Relaxed crystal structures

ZnAu2(CN)4 (C2/c), relaxed in r2SCAN+rVV10:
{"group": "C2/c", "cell": {"a": 9.447, "b": 9.711, "c": 16.238, "beta": 97.35}, "sites": [["Zn", "8f", 0.238, 0.4547, 0.247], ["Au", "4a", 0, 0, 0], ["Au", "4c", 0.25, 0.25, 0], ["Au", "8f", 0.0816, 0.3188, 0.505], ["C", "8f", 0.0058, 0.3798, 0.1057], ["C", "8f", 0.0763, 0.0009, 0.3922], ["C", "8f", 0.1584, 0.2513, 0.6164], ["C", "8f", 0.227, 0.3434, 0.891], ["N", "8f", 0.0702, 0.4111, 0.1685], ["N", "8f", 0.1251, -0.0045, 0.3304], ["N", "8f", 0.1991, 0.1985, 0.6789], ["N", "8f", 0.219, 0.4017, 0.8284]]}

Ag2Zn(CO3)2 (R-3), relaxed in r2SCAN+rVV10:
{"group": "R-3", "cell": {"a": 4.943, "c": 16.991}, "sites": [["Ag", "6c", 0, 0, 0.1934], ["Zn", "3a", 0, 0, 0], ["C", "6c", 0, 0, 0.4038], ["O", "18f", 0.0581, 0.2845, 0.5948]]}
